Relaxed structures from a DFT study of gaseous MoO2Et; name: ethyldioxomolybdenum

They can include metastable forms and fragments. An ion may have rearranged or come apart. Learned potentials proposed many of the starting structures.

The neutral form of Mo(O)2Et (2 C, 5 H, 1 Mo and 2 O atoms, doublet), relaxed in ωB97X-D3(BJ):
10
pbc="F F F"
Mo -1.223 0.712 -0.195
O -1.385 1.682 -1.564
O -2.633 0.13 0.523
C 0.982 0 0.576
C 0.213 -0.795 -0.455
H 0.415 0.951 0.942
H 1.145 -0.516 1.52
H 1.908 0.441 0.211
H -0.099 -1.78 -0.121
H 0.676 -0.825 -1.437

The cation of Mo(O)2Et (2 C, 5 H, 1 Mo and 2 O atoms, charge +1, singlet), relaxed in ωB97X-D3(BJ):
10
pbc="F F F"
Mo 0.196 -1.316 0.522
O -0.698 -2.549 -0.111
O 0.313 -1.471 2.159
C 0.563 0.825 -0.621
C -0.736 0.466 0.094
H 1.103 1.648 -0.154
H 1.365 -0.006 -0.61
H 0.441 0.978 -1.692
H -0.949 1.069 0.973
H -1.597 0.356 -0.561

The anion of Mo(O)2Et (2 C, 5 H, 1 Mo and 2 O atoms, charge -1, singlet), relaxed in ωB97X-D3(BJ):
10
pbc="F F F"
Mo -0.943 0.69 -0.053
O -1.044 1.666 -1.465
O -2.335 0.064 0.739
C 0.976 -0.181 0.442
C 0.289 -0.988 -0.548
H -0.331 1.795 1.107
H 1.053 -0.546 1.463
H 1.832 0.416 0.138
H -0.139 -1.941 -0.246
H 0.643 -0.975 -1.577
